Relaxed surfaces of Ba3Mg6Bi5Sb (P-3m1)

Miller indices refer to the conventional cell with roughly a = 4.9 Å, c = 49.7 Å. A slab's termination, or an adsorbate's site, needn't be the most stable one. Unless it was free, the lattice is the bulk crystal's, which may come from another functional.

A (01-16) slab (18 Ba, 30 Bi, 36 Mg and 6 Sb atoms), relaxed in r2SCAN:
90
Lattice="4.871 0 0 0 55.7465 0 0 0 25.5494" pbc="T T F"
Mg 2.435 1.196 8.38
Mg 0 10.524 8.408
Mg 2.435 19.85 8.443
Mg 0 29.175 8.478
Mg 2.435 38.501 8.511
Bi 0 2.661 8.626
Mg 0 47.709 8.552
Bi 2.435 11.989 8.66
Bi 0 21.314 8.695
Bi 2.435 30.639 8.729
Bi 0 39.965 8.76
Sb 2.435 49.091 8.813
Ba 2.435 5.261 8.95
Ba 0 14.587 8.983
Ba 2.435 23.912 9.019
Ba 0 51.667 9.005
Ba 0 33.237 9.053
Ba 2.435 42.571 9.084
Bi 2.435 54.232 9.132
Bi 0 7.815 9.163
Bi 2.435 17.141 9.197
Bi 0 26.466 9.232
Bi 2.435 35.791 9.265
Sb 0 45.085 9.379
Mg 2.435 9.236 10.128
Mg 0 55.658 10.098
Mg 0 18.561 10.162
Mg 2.435 27.886 10.197
Mg 0 37.211 10.228
Mg 2.435 46.444 10.277
Mg 0 3.079 11.588
Mg 2.435 12.402 11.621
Mg 0 21.726 11.656
Mg 2.435 31.051 11.69
Mg 0 40.371 11.72
Mg 2.435 49.597 11.682
Bi 2.435 4.569 12.399
Bi 0 13.892 12.432
Sb 0 51.021 12.431
Bi 2.435 23.216 12.467
Bi 0 32.541 12.502
Bi 2.435 41.859 12.533
Ba 0 7.184 12.724
Ba 2.435 53.619 12.693
Ba 2.435 16.507 12.757
Ba 0 25.832 12.792
Ba 2.435 35.156 12.825
Ba 0 44.467 12.856
Bi 0 0.481 13.017
Bi 2.435 9.799 13.048
Bi 0 19.123 13.082
Bi 2.435 28.448 13.117
Sb 2.435 47.065 13.118
Bi 0 37.771 13.15
Mg 2.435 1.968 13.829
Mg 0 11.289 13.859
Mg 2.435 20.613 13.893
Mg 0 29.938 13.928
Mg 0 48.489 13.867
Mg 2.435 39.26 13.961
Mg 2.435 5.128 15.321
Mg 0 51.642 15.272
Mg 0 14.453 15.352
Mg 2.435 23.779 15.387
Mg 0 33.104 15.421
Mg 2.435 42.428 15.452
Sb 2.435 53.001 16.17
Bi 0 6.549 16.284
Bi 2.435 15.874 16.317
Bi 0 25.199 16.353
Bi 2.435 34.525 16.386
Bi 0 43.854 16.418
Ba 2.435 9.103 16.496
Ba 0 18.428 16.531
Ba 2.435 46.419 16.544
Ba 0 55.515 16.465
Ba 2.435 27.753 16.566
Ba 0 37.079 16.599
Sb 0 48.995 16.736
Bi 2.435 2.375 16.79
Bi 0 11.701 16.82
Bi 2.435 21.025 16.855
Bi 0 30.351 16.89
Bi 2.435 39.678 16.923
Mg 0 3.839 17.039
Mg 2.435 50.377 16.997
Mg 2.435 13.165 17.072
Mg 0 22.49 17.106
Mg 2.435 31.815 17.141
Mg 0 41.143 17.169

A (0 1 -1 12) slab (24 Ba, 40 Bi, 48 Mg and 8 Sb atoms), relaxed in r2SCAN:
120
Lattice="4.871 0 0 0 70.9191 0 0 0 25.9225" pbc="T T F"
Bi 2.435 46.088 7.831
Bi 2.435 58.021 7.832
Bi 2.435 10.789 7.891
Bi 2.435 22.673 7.925
Bi 2.435 69.858 7.886
Sb 2.435 34.545 8.139
Ba 0 8.34 8.434
Mg 0 47.467 8.364
Ba 0 55.571 8.356
Mg 0 59.379 8.415
Ba 0 67.41 8.423
Mg 0 0.3 8.46
Mg 0 12.153 8.462
Ba 0 20.22 8.459
Mg 0 24.034 8.502
Ba 0 32.119 8.53
Ba 0 43.663 8.468
Mg 0 35.849 8.646
Bi 2.435 52.966 8.934
Bi 2.435 5.739 9.033
Bi 2.435 17.613 9.044
Bi 2.435 64.811 9.014
Bi 2.435 29.502 9.115
Mg 0 51.53 9.111
Mg 0 4.307 9.223
Mg 0 16.179 9.229
Sb 2.435 41.131 9.187
Mg 0 63.378 9.195
Mg 0 28.067 9.293
Mg 0 39.79 9.35
Bi 0 49.211 10.753
Bi 0 61.068 10.848
Bi 0 2.002 10.886
Bi 0 13.865 10.882
Bi 0 25.74 10.93
Sb 0 37.549 10.995
Mg 2.435 50.876 11.161
Mg 2.435 3.663 11.281
Mg 2.435 15.526 11.285
Mg 2.435 27.4 11.339
Mg 2.435 62.726 11.253
Mg 2.435 39.126 11.386
Ba 2.435 46.594 11.387
Ba 2.435 58.443 11.402
Ba 2.435 11.238 11.455
Ba 2.435 23.11 11.491
Ba 2.435 70.297 11.453
Ba 2.435 34.958 11.602
Mg 2.435 54.258 11.639
Mg 2.435 7.049 11.726
Mg 2.435 18.915 11.741
Mg 2.435 42.517 11.749
Mg 2.435 66.11 11.712
Mg 2.435 30.78 11.821
Bi 0 55.901 11.946
Bi 0 8.695 12.022
Bi 0 20.561 12.045
Sb 0 44.088 12.021
Bi 0 67.754 12.014
Bi 0 32.42 12.129
Bi 2.435 52.209 13.794
Bi 2.435 5.015 13.901
Bi 2.435 16.875 13.908
Sb 2.435 40.54 13.901
Bi 2.435 64.068 13.878
Bi 2.435 28.728 13.976
Mg 0 53.849 14.101
Mg 0 6.661 14.196
Mg 0 18.519 14.21
Mg 0 42.112 14.173
Mg 0 65.713 14.182
Mg 0 30.371 14.283
Ba 0 49.671 14.32
Ba 0 61.519 14.431
Ba 0 2.472 14.468
Ba 0 14.332 14.469
Ba 0 26.186 14.52
Ba 0 38.035 14.535
Mg 0 45.503 14.536
Mg 0 10.047 14.642
Mg 0 57.229 14.583
Mg 0 69.102 14.638
Mg 0 21.903 14.669
Mg 0 33.753 14.761
Sb 2.435 47.08 14.927
Bi 2.435 11.708 15.037
Bi 2.435 58.889 14.993
Bi 2.435 70.764 15.04
Bi 2.435 23.561 15.074
Bi 2.435 35.418 15.169
Mg 2.435 44.839 16.573
Mg 2.435 56.562 16.629
Mg 2.435 9.403 16.699
Mg 2.435 21.251 16.727
Sb 0 43.498 16.735
Mg 2.435 68.45 16.693
Mg 2.435 33.098 16.812
Bi 0 55.127 16.808
Bi 0 7.97 16.89
Bi 0 19.818 16.909
Bi 0 67.016 16.879
Bi 0 31.663 16.989
Mg 2.435 48.78 17.276
Ba 2.435 52.51 17.393
Mg 2.435 60.594 17.42
Mg 2.435 1.557 17.461
Ba 2.435 5.37 17.488
Mg 2.435 13.41 17.462
Ba 2.435 17.219 17.499
Mg 2.435 25.25 17.508
Ba 2.435 40.965 17.454
Ba 2.435 64.409 17.463
Ba 2.435 29.058 17.566
Mg 2.435 37.162 17.558
Sb 0 50.084 17.784
Bi 0 2.921 18.031
Bi 0 14.77 18.036
Bi 0 61.956 17.998
Bi 0 26.608 18.09
Bi 0 38.541 18.092
